Relaxed structures from a DFT study of the bcc W(001) / 8.3 N atoms per nm² / bcc W(001) junction

They can include metastable forms and reference structures, such as a clean host or a free molecule. Learned potentials proposed many of the starting structures, and made any amorphous part.

The stack (N5W83), relaxed in r2SCAN under constraints:
88
Lattice="7.0861 0 0 2.8344 8.5033 0 0 0 35" pbc="T T F"
W 4.96 0.709 6.5
W 0.709 2.126 6.5
W 3.543 3.543 6.5
W 6.377 4.96 6.5
W 2.126 6.377 6.5
W 4.96 7.795 6.5
W 0 0 8.084
W 2.834 1.417 8.084
W 5.669 2.834 8.084
W 1.417 4.252 8.084
W 4.252 5.669 8.084
W 7.086 7.086 8.084
W 4.96 0.709 9.669
W 0.709 2.126 9.669
W 3.543 3.543 9.669
W 6.377 4.96 9.669
W 2.126 6.377 9.669
W 4.96 7.795 9.669
W 7.084 0.007 11.209
W 7.089 7.078 11.208
W 2.83 1.435 11.258
W 5.665 2.846 11.266
W 1.418 4.248 11.268
W 4.251 5.656 11.262
W 4.957 0.737 12.795
W 2.144 6.345 12.84
W 4.959 7.791 12.773
W 7.794 2.153 12.851
W 3.538 3.555 12.89
W 6.373 4.933 12.861
W 7.078 7.07 14.194
W 2.855 8.481 14.225
W 2.811 1.45 14.448
W 5.67 2.869 14.518
W 4.233 5.655 14.526
W 8.489 4.251 14.577
W 4.915 0.686 15.897
W 5.043 7.788 15.905
W 7.752 2.086 16.125
W 3.584 3.545 16.165
N 6.962 7.193 16.197
N 9.749 8.408 16.201
W 6.423 5.077 16.262
W 8.971 6.359 16.335
W 5.66 2.797 17.833
W 1.54 3.95 17.828
N 4.927 0.799 17.862
W 2.882 1.333 17.907
W 4.215 5.683 17.878
N 4.807 7.803 17.856
N 7.776 5.75 18.004
W 0.025 0.029 18.178
W 6.44 5 19.427
W 3.582 3.52 19.504
W 9.145 6.329 19.501
W 0.722 2.118 19.592
W 4.997 0.672 19.809
W 4.976 7.759 19.817
W 5.703 2.833 21.146
W 1.437 4.22 21.15
W 4.262 5.614 21.149
W 2.857 1.412 21.198
W 7.109 7.04 21.229
W 2.875 8.462 21.257
W 4.984 0.691 22.822
W 0.73 2.112 22.773
W 3.568 3.522 22.756
W 6.4 4.928 22.757
W 2.152 6.331 22.759
W 4.984 7.76 22.824
W 2.859 1.387 24.356
W 5.694 2.804 24.356
W 1.442 4.221 24.356
W 4.277 5.638 24.356
W 7.111 7.056 24.356
W 2.859 8.473 24.356
W 4.985 0.678 25.94
W 0.734 2.095 25.94
W 3.568 3.513 25.94
W 6.402 4.93 25.94
W 2.151 6.347 25.94
W 4.985 7.764 25.94
W 2.859 1.387 27.525
W 5.694 2.804 27.525
W 1.442 4.221 27.525
W 4.277 5.638 27.525
W 7.111 7.056 27.525
W 2.859 8.473 27.525

The stack (N5W82), relaxed in r2SCAN under constraints:
87
Lattice="7.0861 0 0 2.8344 8.5033 0 0 0 35" pbc="T T F"
W 4.96 0.709 6.5
W 0.709 2.126 6.5
W 3.543 3.543 6.5
W 6.377 4.96 6.5
W 2.126 6.377 6.5
W 4.96 7.795 6.5
W 0 0 8.084
W 2.834 1.417 8.084
W 5.669 2.834 8.084
W 1.417 4.252 8.084
W 4.252 5.669 8.084
W 7.086 7.086 8.084
W 4.96 0.709 9.669
W 0.709 2.126 9.669
W 3.543 3.543 9.669
W 6.377 4.96 9.669
W 2.126 6.377 9.669
W 4.96 7.795 9.669
W 7.085 7.086 11.24
W 7.086 0.006 11.253
W 2.835 1.424 11.251
W 5.668 2.835 11.26
W 1.417 4.247 11.256
W 4.252 5.663 11.255
W 4.96 0.715 12.801
W 6.383 4.955 12.797
W 2.127 6.375 12.797
W 4.956 7.794 12.792
W 7.794 2.127 12.859
W 3.544 3.535 12.856
W 7.094 0.026 14.444
W 2.836 1.419 14.417
W 1.429 4.231 14.442
W 4.232 5.651 14.446
W 7.077 7.092 14.374
W 5.678 2.84 14.476
W 6.366 4.962 15.836
W 9.203 6.373 15.836
W 4.986 0.738 15.885
W 4.935 7.8 15.877
W 0.819 2.129 16.219
W 3.47 3.439 16.193
W 7.117 0.103 17.785
N 5.048 0.648 17.792
N 2.177 2.749 17.785
W 5.705 2.864 17.789
W 8.368 4.554 17.784
N 6.261 5.007 17.791
W 4.203 5.553 17.786
N 2.204 6.498 17.793
N 4.845 7.628 17.792
W 0.824 2.129 19.344
W 3.47 3.433 19.382
W 4.991 0.738 19.697
W 6.368 4.958 19.743
W 9.202 6.368 19.746
W 4.935 7.797 19.705
W 0.009 0.024 21.135
W 5.678 2.838 21.109
W 1.431 4.228 21.14
W 4.236 5.649 21.139
W 2.839 1.415 21.163
W 7.079 7.089 21.207
W 0.71 2.123 22.719
W 3.545 3.533 22.723
W 4.963 0.715 22.78
W 6.384 4.951 22.783
W 2.129 6.374 22.781
W 4.956 7.79 22.786
W 2.835 1.415 24.325
W 5.669 2.833 24.325
W 1.418 4.25 24.325
W 4.252 5.667 24.325
W 7.087 7.084 24.325
W 2.835 8.502 24.325
W 4.961 0.707 25.909
W 0.709 2.124 25.909
W 3.544 3.541 25.909
W 6.378 4.958 25.909
W 2.126 6.376 25.909
W 4.961 7.793 25.909
W 2.835 1.415 27.494
W 5.669 2.833 27.494
W 1.418 4.25 27.494
W 4.252 5.667 27.494
W 7.087 7.084 27.494
W 2.835 8.502 27.494

One of the parted halves (N3W47), relaxed in r2SCAN with the first 18 atoms held:
50
Lattice="7.0861 0 0 2.8344 8.5033 0 0 0 35" pbc="T T F"
W 4.96 0.709 6.5
W 0.709 2.126 6.5
W 3.543 3.543 6.5
W 6.377 4.96 6.5
W 2.126 6.377 6.5
W 4.96 7.795 6.5
W 0 0 8.084
W 2.834 1.417 8.084
W 5.669 2.834 8.084
W 1.417 4.252 8.084
W 4.252 5.669 8.084
W 7.086 7.086 8.084
W 4.96 0.709 9.669
W 0.709 2.126 9.669
W 3.543 3.543 9.669
W 6.377 4.96 9.669
W 2.126 6.377 9.669
W 4.96 7.795 9.669
W 0.001 0.003 11.244
W 2.834 1.419 11.248
W 1.415 4.248 11.243
W 4.25 5.666 11.245
W 5.666 2.834 11.259
W 7.086 7.085 11.253
W 4.958 0.714 12.819
W 3.536 3.547 12.845
W 6.378 4.954 12.821
W 2.136 6.378 12.829
W 4.955 7.794 12.825
W 0.709 2.126 12.852
W 2.836 1.44 14.399
W 5.659 2.835 14.44
W 8.502 4.255 14.391
W 4.215 5.656 14.405
W 7.098 7.083 14.383
W 2.854 8.5 14.406
W 4.955 0.664 15.926
W 6.369 5.009 15.921
W 4.986 7.795 15.93
W 0.716 2.14 16.083
W 3.516 3.516 16.102
W 2.146 6.358 16.051
W 7.022 0.088 17.54
W 3.004 1.151 17.528
W 5.596 2.863 17.519
W 8.278 4.366 17.478
W 4.438 5.82 17.546
N 5.105 0.904 18.03
N 6.251 4.738 18.04
N 4.673 7.857 18.025

One of the parted halves (NW36), relaxed in r2SCAN with the first 18 atoms held:
37
Lattice="7.0861 0 0 2.8344 8.5033 0 0 0 35" pbc="T T F"
W 0.005 0 24.379
W 2.839 1.417 24.379
W 5.673 2.835 24.379
W 1.422 4.252 24.379
W 4.256 5.669 24.379
W 7.091 7.086 24.379
W 4.965 0.709 25.964
W 0.713 2.126 25.964
W 3.548 3.543 25.964
W 6.382 4.96 25.964
W 2.13 6.378 25.964
W 4.965 7.795 25.964
W 0.005 0 27.548
W 2.839 1.417 27.548
W 5.673 2.835 27.548
W 1.422 4.252 27.548
W 4.256 5.669 27.548
W 7.091 7.086 27.548
N 0.003 0 19.156
W 7.729 1.986 19.736
W 3.33 3.565 19.748
W 6.615 4.934 19.742
W 2.187 6.522 19.735
W 5.107 0.638 19.757
W 4.821 7.866 19.757
W 5.667 2.854 21.148
W 4.259 5.651 21.146
W 2.843 1.429 21.179
W 1.424 4.251 21.23
W 7.085 7.075 21.181
W 0.004 0.001 21.347
W 4.943 0.72 22.82
W 7.797 2.138 22.83
W 3.556 3.543 22.823
W 6.374 4.961 22.819
W 2.133 6.365 22.83
W 4.986 7.783 22.82

One of the parted halves (N2W42), relaxed in r2SCAN with the first 18 atoms held:
44
Lattice="7.0861 0 0 2.8344 8.5033 0 0 0 35" pbc="T T F"
W 4.96 0.709 6.5
W 0.709 2.126 6.5
W 3.543 3.543 6.5
W 6.377 4.96 6.5
W 2.126 6.377 6.5
W 4.96 7.795 6.5
W 0 0 8.084
W 2.834 1.417 8.084
W 5.669 2.834 8.084
W 1.417 4.252 8.084
W 4.252 5.669 8.084
W 7.086 7.086 8.084
W 4.96 0.709 9.669
W 0.709 2.126 9.669
W 3.543 3.543 9.669
W 6.377 4.96 9.669
W 2.126 6.377 9.669
W 4.96 7.795 9.669
W 5.669 2.835 11.244
W 7.086 7.086 11.244
W 0.003 -0.001 11.264
W 2.831 1.418 11.264
W 1.42 4.251 11.264
W 4.249 5.67 11.264
W 4.96 0.709 12.816
W 0.728 2.119 12.817
W 3.524 3.55 12.816
W 6.377 4.96 12.816
W 2.145 6.371 12.816
W 4.941 7.801 12.816
W 5.669 2.835 14.308
W 7.086 7.086 14.308
W 0 0.001 14.483
W 2.836 1.418 14.483
W 1.416 4.251 14.484
W 4.251 5.669 14.483
W 7.607 2.191 15.906
W 3.731 3.479 15.906
W 9.031 6.441 15.903
W 5.141 7.734 15.903
W 4.957 0.701 15.952
W 6.381 4.97 15.952
N 5.669 2.837 16.468
N 7.086 7.086 16.47

One of the parted halves (N3W41), relaxed in r2SCAN with the first 18 atoms held:
44
Lattice="7.0861 0 0 2.8344 8.5033 0 0 0 35" pbc="T T F"
W 0.005 0 24.379
W 2.839 1.417 24.379
W 5.673 2.835 24.379
W 1.422 4.252 24.379
W 4.256 5.669 24.379
W 7.091 7.086 24.379
W 4.965 0.709 25.964
W 0.713 2.126 25.964
W 3.548 3.543 25.964
W 6.382 4.96 25.964
W 2.13 6.378 25.964
W 4.965 7.795 25.964
W 0.005 0 27.548
W 2.839 1.417 27.548
W 5.673 2.835 27.548
W 1.422 4.252 27.548
W 4.256 5.669 27.548
W 7.091 7.086 27.548
N 5.111 0.905 17.603
N 6.255 4.735 17.595
N 4.681 7.865 17.608
W 7.03 0.092 18.095
W 3.021 1.152 18.106
W 5.605 2.864 18.114
W 4.436 5.83 18.09
W 8.288 4.373 18.161
W 0.721 2.143 19.544
W 3.517 3.513 19.525
W 2.156 6.361 19.577
W 4.965 0.664 19.71
W 6.372 5.011 19.709
W 4.996 7.796 19.701
W 2.841 1.44 21.234
W 5.662 2.837 21.197
W 1.42 4.257 21.24
W 4.218 5.658 21.227
W 2.86 8.501 21.226
W 7.104 7.084 21.253
W 4.966 0.714 22.813
W 0.715 2.129 22.776
W 3.545 3.546 22.78
W 6.384 4.956 22.81
W 2.14 6.377 22.799
W 4.961 7.795 22.803

One of the parted halves (N3W47), relaxed in r2SCAN with the first 18 atoms held:
50
Lattice="7.0861 0 0 2.8344 8.5033 0 0 0 35" pbc="T T F"
W 4.96 0.709 6.5
W 0.709 2.126 6.5
W 3.543 3.543 6.5
W 6.377 4.96 6.5
W 2.126 6.377 6.5
W 4.96 7.795 6.5
W 0 0 8.084
W 2.834 1.417 8.084
W 5.669 2.834 8.084
W 1.417 4.252 8.084
W 4.252 5.669 8.084
W 7.086 7.086 8.084
W 4.96 0.709 9.669
W 0.709 2.126 9.669
W 3.543 3.543 9.669
W 6.377 4.96 9.669
W 2.126 6.377 9.669
W 4.96 7.795 9.669
W 0.001 0.003 11.245
W 2.836 1.421 11.243
W 1.417 4.25 11.248
W 4.25 5.666 11.244
W 5.671 2.835 11.259
W 7.086 7.087 11.253
W 4.959 0.715 12.821
W 0.714 2.122 12.845
W 6.379 4.955 12.819
W 2.13 6.379 12.825
W 4.949 7.795 12.829
W 3.541 3.543 12.852
W 0.035 0.014 14.405
W 2.834 1.414 14.391
W 5.677 2.834 14.44
W 1.414 4.229 14.399
W 4.231 5.673 14.407
W 7.073 7.09 14.384
W 4.966 0.661 15.921
W 6.38 5.006 15.926
W 9.184 6.377 15.931
W 0.734 2.154 16.103
W 3.533 3.53 16.083
W 4.938 7.815 16.05
W 3.057 1.303 17.478
W 5.739 2.807 17.52
W 8.331 4.519 17.528
W 4.314 5.582 17.541
W 9.732 8.353 17.546
N 5.084 0.931 18.04
N 6.232 4.766 18.031
N 2.411 6.317 18.026

One of the parted halves (N2W36), relaxed in r2SCAN with the first 18 atoms held:
38
Lattice="7.0861 0 0 2.8344 8.5033 0 0 0 35" pbc="T T F"
W 0.005 0 24.379
W 2.839 1.417 24.379
W 5.673 2.835 24.379
W 1.422 4.252 24.379
W 4.256 5.669 24.379
W 7.091 7.086 24.379
W 4.965 0.709 25.964
W 0.713 2.126 25.964
W 3.548 3.543 25.964
W 6.382 4.96 25.964
W 2.13 6.378 25.964
W 4.965 7.795 25.964
W 0.005 0 27.548
W 2.839 1.417 27.548
W 5.673 2.835 27.548
W 1.422 4.252 27.548
W 4.256 5.669 27.548
W 7.091 7.086 27.548
N 5.674 2.836 19.157
N 7.091 7.086 19.159
W 4.966 0.716 19.674
W 7.613 2.186 19.73
W 3.734 3.482 19.73
W 6.379 4.953 19.674
W 9.024 6.439 19.728
W 5.156 7.73 19.728
W 0.003 -0.001 21.152
W 2.839 1.416 21.152
W 1.422 4.252 21.153
W 4.257 5.668 21.152
W 5.673 2.834 21.324
W 7.09 7.086 21.324
W 4.965 0.708 22.82
W 0.732 2.119 22.821
W 3.528 3.549 22.821
W 6.382 4.961 22.82
W 2.15 6.371 22.821
W 4.945 7.801 22.821

One of the parted halves (N4W47), relaxed in r2SCAN with the first 18 atoms held:
51
Lattice="7.0861 0 0 2.8344 8.5033 0 0 0 35" pbc="T T F"
W 4.96 0.709 6.5
W 0.709 2.126 6.5
W 3.543 3.543 6.5
W 6.377 4.96 6.5
W 2.126 6.377 6.5
W 4.96 7.795 6.5
W 0 0 8.084
W 2.834 1.417 8.084
W 5.669 2.834 8.084
W 1.417 4.252 8.084
W 4.252 5.669 8.084
W 7.086 7.086 8.084
W 4.96 0.709 9.669
W 0.709 2.126 9.669
W 3.543 3.543 9.669
W 6.377 4.96 9.669
W 2.126 6.377 9.669
W 4.96 7.795 9.669
W 0.002 0.003 11.241
W 2.837 1.421 11.243
W 1.416 4.248 11.244
W 4.251 5.666 11.247
W 7.086 7.086 11.249
W 5.671 2.833 11.252
W 4.96 0.709 12.811
W 0.714 2.128 12.849
W 6.379 4.957 12.817
W 2.135 6.376 12.836
W 4.953 7.793 12.815
W 3.54 3.55 12.853
W 2.845 1.443 14.39
W 5.66 2.828 14.432
W 8.499 4.247 14.401
W 4.217 5.666 14.411
W 7.095 7.079 14.384
W 2.858 8.499 14.385
W 4.964 0.648 15.9
W 6.353 4.997 15.913
W 4.979 7.807 15.919
W 2.151 6.371 16.035
W 0.712 2.123 16.062
W 3.517 3.5 16.141
W 7.046 0.138 17.53
W 3.045 1.167 17.512
W 5.612 2.791 17.535
W 8.144 4.253 17.523
N 2.841 5.055 17.614
W 4.59 5.867 17.665
N 5.104 0.856 18.021
N 4.69 7.887 18.043
N 6.238 4.743 18.079

One of the parted halves (NW36), relaxed in r2SCAN with the first 18 atoms held:
37
Lattice="7.0861 0 0 2.8344 8.5033 0 0 0 35" pbc="T T F"
W 0.005 0 24.379
W 2.839 1.417 24.379
W 5.673 2.835 24.379
W 1.422 4.252 24.379
W 4.256 5.669 24.379
W 7.091 7.086 24.379
W 4.965 0.709 25.964
W 0.713 2.126 25.964
W 3.548 3.543 25.964
W 6.382 4.96 25.964
W 2.13 6.378 25.964
W 4.965 7.795 25.964
W 0.005 0 27.548
W 2.839 1.417 27.548
W 5.673 2.835 27.548
W 1.422 4.252 27.548
W 4.256 5.669 27.548
W 7.091 7.086 27.548
N 7.089 7.088 19.154
W 4.905 0.565 19.735
W 7.579 2.136 19.746
W 3.784 3.527 19.741
W 6.432 5.109 19.735
W 9.069 6.441 19.757
W 5.109 7.735 19.759
W 2.836 1.438 21.146
W 1.423 4.232 21.144
W 0.01 0.009 21.182
W 5.676 2.834 21.23
W 4.249 5.66 21.181
W 7.09 7.087 21.347
W 4.963 0.721 22.83
W 0.722 2.125 22.822
W 3.54 3.544 22.819
W 6.383 4.949 22.83
W 2.151 6.364 22.821
W 4.943 7.808 22.821

One of the parted halves (N2W47), relaxed in r2SCAN with the first 18 atoms held:
49
Lattice="7.0861 0 0 2.8344 8.5033 0 0 0 35" pbc="T T F"
W 4.96 0.709 6.5
W 0.709 2.126 6.5
W 3.543 3.543 6.5
W 6.377 4.96 6.5
W 2.126 6.377 6.5
W 4.96 7.795 6.5
W 0 0 8.084
W 2.834 1.417 8.084
W 5.669 2.834 8.084
W 1.417 4.252 8.084
W 4.252 5.669 8.084
W 7.086 7.086 8.084
W 4.96 0.709 9.669
W 0.709 2.126 9.669
W 3.543 3.543 9.669
W 6.377 4.96 9.669
W 2.126 6.377 9.669
W 4.96 7.795 9.669
W 7.086 0.002 11.245
W 2.835 1.418 11.247
W 1.416 4.248 11.238
W 4.25 5.667 11.247
W 5.668 2.836 11.255
W 7.087 7.085 11.253
W 4.958 0.711 12.818
W 7.793 2.128 12.843
W 3.541 3.547 12.841
W 6.38 4.958 12.83
W 2.133 6.374 12.836
W 4.958 7.792 12.824
W 2.838 1.443 14.387
W 5.669 2.85 14.431
W 8.495 4.26 14.386
W 4.241 5.653 14.405
W 7.093 7.066 14.395
W 2.844 8.498 14.405
W 4.941 0.675 15.911
W 4.99 7.805 15.917
W 6.377 4.981 16.045
W 0.719 2.129 16.054
W 3.527 3.541 16.065
W 2.144 6.365 16.055
W 8.485 4.231 17.396
W 6.997 0.139 17.537
W 2.956 1.167 17.517
W 5.583 2.863 17.479
W 4.305 5.915 17.484
N 5.095 0.944 18.013
N 4.646 7.903 18.025

One of the parted halves (N3W36), relaxed in r2SCAN with the first 18 atoms held:
39
Lattice="7.0861 0 0 2.8344 8.5033 0 0 0 35" pbc="T T F"
W 0.005 0 24.379
W 2.839 1.417 24.379
W 5.673 2.835 24.379
W 1.422 4.252 24.379
W 4.256 5.669 24.379
W 7.091 7.086 24.379
W 4.965 0.709 25.964
W 0.713 2.126 25.964
W 3.548 3.543 25.964
W 6.382 4.96 25.964
W 2.13 6.378 25.964
W 4.965 7.795 25.964
W 0.005 0 27.548
W 2.839 1.417 27.548
W 5.673 2.835 27.548
W 1.422 4.252 27.548
W 4.256 5.669 27.548
W 7.091 7.086 27.548
N 1.666 4.181 19.097
N 7.168 7.338 19.128
N 5.577 2.82 19.157
W 3.515 3.576 19.646
W 5.034 0.799 19.65
W 7.769 2.292 19.707
W 6.287 4.76 19.718
W 8.964 6.338 19.661
W 5.198 7.768 19.691
W 4.266 5.677 21.139
W 2.847 8.497 21.129
W 2.847 1.417 21.153
W 5.683 2.831 21.311
W 8.499 4.272 21.273
W 7.086 7.083 21.289
W 4.974 0.687 22.805
W 0.717 2.107 22.822
W 3.537 3.547 22.8
W 6.371 4.975 22.84
W 2.157 6.394 22.817
W 4.95 7.807 22.824
